Relaxed point defects in CdAs2 (I4122)

Each is one defect in a periodic cell, named by the atoms that it adds and removes. Nearby atoms may have rearranged, and its site needn't be the most stable one. Unless it was free, the lattice is the bulk crystal's, which may come from another functional.

Cd in place of one As atom (As31Cd17, charge -2, atomic moments summing to 0.5 μB), relaxed in r2SCAN:
48
Lattice="-8.0529 8.0529 0 -8.0529 -8.0529 0 -8.0529 0 9.4143" pbc="T T T"
As -8.538 -1.96 0.546
Cd -7.545 -6.042 0.589
As -7.561 2.01 0.583
As -8.536 5.985 0.629
Cd -12.174 -0.008 1.19
Cd -3.992 -0.009 1.177
As -10.036 -3.478 1.731
As -10.093 4.47 1.744
As -6.019 3.516 1.753
As -13.988 3.742 1.908
Cd -8.063 -0.013 2.346
Cd -16.221 0.099 2.357
As -12.547 -6.048 2.912
As -11.569 -1.995 2.945
As -11.605 6.001 2.943
As -12.576 2.038 2.961
Cd -8.097 -4.126 3.49
Cd -8.073 4.021 3.504
As -18.13 -0.54 4.126
As -10.044 -0.494 4.14
As -14.085 0.497 4.13
As -6.025 0.516 4.094
Cd -12.098 -4.031 4.699
Cd -12.077 4.014 4.732
As -16.6 -2.02 5.292
As -8.512 -2.02 5.286
As -15.602 1.992 5.323
As -7.552 2.026 5.264
Cd -20.134 0.001 5.857
Cd -12.103 -0.003 5.879
As -14.081 -4.533 6.449
As -10.043 -3.541 6.438
As -18.125 -3.501 6.468
As -14.078 3.504 6.493
Cd -16.122 -0.007 7.079
Cd -8.087 0.071 7.084
As -19.657 -1.985 7.642
As -11.561 -2.034 7.634
As -20.616 1.989 7.616
As -12.547 2.014 7.671
Cd -16.186 -4.104 8.23
Cd -16.116 4.04 8.239
As -22.041 0.299 8.667
As -18.146 -0.45 8.838
As -14.069 0.502 8.832
As -10.03 -0.55 8.851
Cd -20.102 -4.026 9.407
Cd -12.168 -4.02 9.389

As in place of one Cd atom (As33Cd15, charge +1), relaxed in r2SCAN:
48
Lattice="-8.0529 8.0529 0 -8.0529 -8.0529 0 -8.0529 0 9.4143" pbc="T T T"
Cd -4.061 -4.025 0.038
As -8.561 6.035 0.515
As -7.605 -6.137 0.626
As -8.551 -2.029 0.602
As -7.562 2.034 0.58
Cd -4.02 0.067 1.15
Cd -12.073 -0.047 1.151
As -6.03 3.539 1.748
As -10.082 -3.54 1.75
As -14.144 3.454 1.794
As -10.044 4.556 1.778
Cd -8.065 0.029 2.34
As -16.06 -0.129 2.351
As -12.57 -6.009 2.942
As -11.594 -2.023 2.939
As -12.557 1.995 2.892
As -11.568 6.091 2.877
Cd -8.114 -4.046 3.54
Cd -8.016 4.037 3.527
As -18.096 -0.455 4.07
As -10.065 -0.502 4.102
As -14.071 0.524 4.129
As -6.025 0.517 4.099
Cd -12.093 4.059 4.643
Cd -12.087 -4.018 4.727
As -16.548 -1.969 5.251
As -8.566 -2.016 5.287
As -15.621 2.01 5.28
As -7.558 2.011 5.298
Cd -20.195 0.004 5.912
Cd -12.042 -0.003 5.905
As -14.076 3.515 6.426
As -10.04 4.555 6.383
As -14.084 -4.557 6.506
As -10.076 -3.52 6.479
Cd -8.083 0.004 7.027
Cd -16.091 0.025 7.073
As -19.607 -2.014 7.602
As -12.543 2.031 7.627
As -11.609 -2.024 7.664
As -20.655 1.985 7.717
Cd -16.085 -3.946 8.199
Cd -16.094 3.988 8.167
As -18.094 -0.517 8.812
As -10.08 -0.482 8.804
As -22.169 0.423 8.842
As -14.07 0.546 8.808
Cd -12.099 4.053 9.378

As in place of one Cd atom (As33Cd15, charge +3), loosely relaxed in r2SCAN:
48
Lattice="-8.0529 8.0529 0 -8.0529 -8.0529 0 -8.0529 0 9.4143" pbc="T T T"
Cd -12.113 4.058 0.09
As -7.65 -6.127 0.648
As -8.593 -2.021 0.609
As -7.518 2.006 0.615
As -8.51 6.111 0.627
Cd -12.101 -0.111 1.151
Cd -4.026 0.106 1.162
As -5.979 3.539 1.738
As -10.099 -3.56 1.75
As -14.189 3.448 1.819
As -9.988 4.591 1.818
As -16.122 -0.03 2.332
Cd -8.046 0 2.343
As -12.647 1.904 2.888
As -11.533 6.136 2.895
As -12.523 -5.994 2.962
As -11.611 -2.055 2.962
Cd -7.941 4.045 3.523
Cd -8.171 -4.05 3.559
As -17.997 -0.428 4.033
As -14.192 0.425 4.042
As -10.043 -0.539 4.079
As -6.024 0.561 4.079
Cd -12.122 4.045 4.611
Cd -12.075 -4.007 4.772
As -16.5 -1.977 5.244
As -15.714 1.954 5.245
As -8.539 -2.015 5.318
As -7.54 2.045 5.308
Cd -20.525 -0.153 6.035
Cd -11.762 0.112 5.963
As -10.023 4.534 6.316
As -14.133 3.464 6.352
As -14.032 -4.576 6.536
As -10.061 -3.475 6.533
Cd -8.08 0.045 7.025
Cd -16.142 0.013 7.097
As -19.604 -2.082 7.583
As -12.606 2.009 7.58
As -11.556 -1.969 7.757
As -20.622 1.974 7.784
Cd -15.979 -3.699 8.095
Cd -16.204 3.742 8.146
As -18.152 -0.539 8.798
As -14.08 0.502 8.794
As -10.027 -0.403 8.874
As -22.187 0.429 8.872
Cd -12.059 3.991 9.354

As in place of one Cd atom (As33Cd15, charge -1), relaxed in r2SCAN:
48
Lattice="-8.0529 8.0529 0 -8.0529 -8.0529 0 -8.0529 0 9.4143" pbc="T T T"
Cd -12.064 3.985 0.008
As -8.557 6.055 0.45
As -8.563 -2.015 0.598
As -7.582 2.046 0.562
As -7.465 -6.288 0.71
Cd -4.051 -0.009 1.151
Cd -12.769 -0.474 1.34
As -10.023 -3.604 1.749
As -10.044 4.593 1.73
As -14.044 3.391 1.789
As -6.058 3.547 1.751
As -15.387 -0.267 2.302
Cd -8.058 0.047 2.334
As -4.575 2.009 2.928
As -11.597 6.079 2.926
As -11.534 -2.122 2.96
As -12.443 1.987 2.977
Cd -8.045 -4.084 3.51
Cd -8.046 4.148 3.522
As -18.129 -0.384 4.021
As -10.078 -0.523 4.073
As -6.088 0.516 4.128
As -14.058 0.654 4.241
Cd -12.059 -4.099 4.693
Cd -12.057 4.047 4.672
As -8.561 -2.026 5.249
As -16.641 -1.89 5.261
As -7.628 2.059 5.252
As -15.629 2.089 5.384
Cd -20.013 0.066 5.82
Cd -12.032 0.021 5.919
As -14.12 -4.512 6.431
As -10.084 -3.535 6.435
As -18.12 -3.438 6.448
As -14.069 3.586 6.495
Cd -8.096 -0.003 6.979
Cd -16.264 0.068 7.146
As -12.565 -6.002 7.576
As -11.629 -2.043 7.614
As -19.658 -1.968 7.656
As -12.561 2.044 7.675
Cd -16.03 -3.853 8.178
Cd -16.109 4.065 8.181
As -22.105 0.472 8.614
As -10.101 -0.501 8.757
As -14.097 0.532 8.811
As -18.192 -0.485 8.947
Cd -20.175 -3.957 9.399

As in place of one Cd atom (As33Cd15, charge -3), relaxed in r2SCAN:
48
Lattice="-8.0529 8.0529 0 -8.0529 -8.0529 0 -8.0529 0 9.4143" pbc="T T T"
Cd -12.005 3.97 0.056
As -8.507 5.984 0.408
As -7.634 -6.03 0.553
As -8.606 -1.948 0.553
As -7.53 1.997 0.566
Cd -3.993 -0.063 1.146
Cd -12.893 -0.503 1.276
As -5.946 3.423 1.71
As -14.082 3.452 1.748
As -9.954 4.514 1.733
As -10 -3.569 1.759
Cd -8.037 -0.006 2.349
As -15.342 -0.79 2.374
As -11.517 -2.082 2.942
As -12.581 1.914 2.946
As -4.462 1.938 2.934
As -11.484 6.035 2.928
Cd -15.599 -3.282 3.408
Cd -8.018 -4.081 3.535
As -10.064 -0.507 4.093
As -18.067 -0.435 4.102
As -6.087 0.557 4.146
As -14.092 0.499 4.273
Cd -12.044 3.969 4.622
Cd -12.123 -4.019 4.663
As -7.622 2.216 5.108
As -8.53 -1.998 5.268
As -15.635 2.005 5.38
As -16.724 -1.935 5.5
Cd -20.022 0.111 5.84
Cd -12.073 -0.033 5.91
As -14.155 -4.376 6.385
As -10.067 -3.524 6.411
As -14.058 3.514 6.469
As -18.27 -3.444 6.568
Cd -8.139 0.207 6.879
Cd -16.315 0.062 7.238
As -12.631 -5.899 7.538
As -11.586 -2.036 7.642
As -19.79 -1.92 7.742
As -12.534 2 7.664
Cd -16.112 3.969 8.146
Cd -16.214 -4.087 8.25
As -22.227 0.649 8.618
As -10.029 -0.503 8.753
As -14.071 0.476 8.8
As -18.303 -0.421 9.016
Cd -20.131 -4 9.405

As in place of one Cd atom (As33Cd15, charge +2, atomic moments summing to 0.5 μB), relaxed in r2SCAN:
48
Lattice="-8.0529 8.0529 0 -8.0529 -8.0529 0 -8.0529 0 9.4143" pbc="T T T"
Cd -4.076 -4.01 0.063
As -7.636 -6.143 0.649
As -8.567 -2.026 0.609
As -7.533 2.022 0.595
As -8.568 6.042 0.556
Cd -12.094 -0.08 1.157
Cd -4.024 0.079 1.16
As -6.004 3.545 1.745
As -10.09 -3.543 1.758
As -14.173 3.45 1.81
As -10.034 4.549 1.801
As -16.064 -0.106 2.349
Cd -8.061 0.018 2.345
As -12.551 -6.003 2.95
As -12.597 1.963 2.893
As -11.542 6.11 2.891
As -11.611 -2.038 2.954
Cd -7.979 4.041 3.525
Cd -8.138 -4.041 3.557
As -18.031 -0.44 4.044
As -10.061 -0.523 4.096
As -14.115 0.506 4.119
As -6.021 0.532 4.089
Cd -12.102 4.054 4.636
Cd -12.081 -4.017 4.75
As -16.52 -1.977 5.25
As -8.552 -2.011 5.306
As -15.663 2.001 5.286
As -7.544 2.022 5.303
Cd -11.953 0.032 5.918
Cd -20.34 -0.076 5.961
As -14.099 3.511 6.406
As -10.022 4.537 6.355
As -14.055 -4.574 6.526
As -10.068 -3.494 6.508
Cd -8.085 0.025 7.033
Cd -16.122 0.022 7.09
As -19.599 -2.05 7.59
As -12.584 2.016 7.609
As -11.605 -2.003 7.702
As -20.637 1.971 7.755
Cd -16.031 -3.838 8.159
Cd -16.13 3.906 8.175
As -18.123 -0.531 8.811
As -10.068 -0.457 8.832
As -14.078 0.512 8.807
As -22.183 0.422 8.863
Cd -12.072 4.019 9.371

As in place of one Cd atom (As33Cd15, charge -2, atomic moments summing to 0.5 μB), loosely relaxed in r2SCAN:
48
Lattice="-8.0529 8.0529 0 -8.0529 -8.0529 0 -8.0529 0 9.4143" pbc="T T T"
Cd -12.037 3.978 0.035
As -8.543 6.007 0.432
As -7.601 -6.052 0.574
As -8.595 -1.958 0.553
As -7.54 2.022 0.568
Cd -4.017 -0.038 1.165
Cd -12.755 -0.413 1.25
As -14.089 3.481 1.747
As -5.984 3.503 1.706
As -10 4.532 1.736
As -10.008 -3.554 1.757
Cd -8.055 0.014 2.339
As -15.175 -0.996 2.381
As -11.504 -2.064 2.948
As -12.583 1.947 2.936
As -4.508 1.995 2.916
As -11.517 6.055 2.942
Cd -8.028 -4.062 3.524
Cd -7.771 4.515 3.495
As -10.066 -0.481 4.1
As -18.069 -0.427 4.086
As -6.069 0.549 4.114
As -14.108 0.527 4.233
Cd -12.036 3.982 4.638
Cd -12.103 -4.009 4.669
As -7.583 2.173 5.15
As -8.547 -1.99 5.27
As -15.66 2.016 5.351
As -16.725 -1.92 5.472
Cd -20.03 0.09 5.827
Cd -12.098 -0.029 5.9
As -14.122 -4.393 6.401
As -10.063 -3.516 6.426
As -14.075 3.515 6.447
As -18.221 -3.46 6.544
Cd -8.122 0.153 6.916
Cd -16.308 0.088 7.212
As -12.619 -5.938 7.547
As -11.567 -2.014 7.651
As -19.745 -1.943 7.719
As -12.558 2.015 7.655
Cd -16.113 3.987 8.15
Cd -16.193 -4.097 8.259
As -22.212 0.623 8.633
As -10.04 -0.464 8.782
As -14.083 0.494 8.807
As -18.274 -0.425 8.985
Cd -20.133 -3.998 9.4

One Cd vacancy (As64Cd31, charge -2), relaxed in r2SCAN:
95
Lattice="8.0529 -8.0529 -9.4143 -8.0529 -8.0529 -9.4143 8.0529 8.0529 -9.4143" pbc="T T T"
As 6.112 -8.486 -24.196
As 8.575 -6.076 -22.976
Cd 4.196 -8.007 -22.417
As 10.075 -4.547 -21.773
As 6.044 -3.532 -21.772
As 4.52 -10.057 -20.594
As 3.531 -6.043 -20.609
As 4.534 -2.015 -20.593
As 12.612 -2.013 -20.592
Cd 8.074 -4.02 -20.018
As 6.049 -8.555 -19.415
As 2.022 -7.56 -19.427
As 14.138 -0.511 -19.388
Cd 4.006 -12.059 -18.837
Cd 4.027 -4.038 -18.833
As 0.505 -6.033 -18.264
As 0.442 -14.154 -18.163
As 8.561 -6.034 -18.237
As -0.434 -1.951 -18.169
As 7.558 -2.01 -18.244
Cd 4.03 -8.062 -17.657
Cd 3.983 -0.002 -17.641
Cd 12.124 -0.003 -17.644
As 2.004 -12.599 -17.09
As 2.019 -4.534 -17.062
As 10.078 -4.518 -17.06
As 6.051 -3.536 -17.066
Cd 0.005 -8.054 -16.508
Cd 8.063 -0.004 -16.447
As 4.527 -10.068 -15.89
As 3.534 -6.044 -15.886
As 4.546 -2.015 -15.886
As 12.612 -1.993 -15.862
As 3.503 1.998 -15.864
As 11.576 2.018 -15.892
Cd -0.001 -12.131 -15.312
Cd -0.001 -3.984 -15.308
Cd 8.063 -4.035 -15.295
As 1.953 0.433 -14.783
As -2.002 -8.546 -14.708
As 6.039 -8.547 -14.715
As 2.013 -7.558 -14.71
As 6.044 -0.497 -14.692
As 10.08 0.499 -14.691
Cd 4.043 -4.023 -14.117
Cd 12.064 -3.998 -14.12
Cd 4.049 4.002 -14.121
Cd 12.071 4.025 -14.119
As -0.511 -1.974 -13.562
As -0.494 -10.074 -13.546
As 0.503 -6.033 -13.541
As 8.568 -6.046 -13.535
As 7.563 -2.018 -13.532
As 8.553 2.017 -13.53
Cd 3.878 -0.039 -13.002
Cd 4.02 -8.071 -12.935
Cd -4.015 -8.039 -12.933
As 2.019 -4.522 -12.356
As 10.066 -4.511 -12.359
As -2.011 -3.505 -12.361
As 6.049 4.511 -12.363
As 6.055 -3.533 -12.346
As 10.061 3.533 -12.347
Cd 0.005 -8.057 -11.77
Cd 0.006 -0.001 -11.785
Cd 8.06 -0.002 -11.772
As -4.546 -6.038 -11.18
As 3.532 -6.036 -11.183
As 4.534 -2.006 -11.192
As 3.546 2.01 -11.179
Cd -0.019 -4.037 -10.603
Cd 8.014 -4.193 -10.535
Cd 8.093 4.188 -10.537
As -2.014 -8.547 -9.993
As 2.025 -7.556 -9.996
As -6.073 -7.538 -9.974
As 6.044 -0.493 -10.009
As 2.017 0.502 -10.003
Cd 4.033 -4.014 -9.422
Cd 4.054 4.011 -9.42
As 0.501 -6.044 -8.828
As -0.497 -2.018 -8.824
As 7.557 -2.02 -8.848
Cd 4.031 0.009 -8.243
As 2.013 -4.52 -7.653
As 6.041 -3.521 -7.651
As 6.06 4.547 -7.675
As -2.015 -3.536 -7.649
Cd 0.007 -0.001 -7.063
As 4.531 -2.006 -6.471
As 3.54 2.02 -6.477
Cd -0.007 -4.027 -5.883
As 2.027 0.496 -5.304
As -0.503 -2.008 -4.125
Cd 0.006 -0.002 -2.339
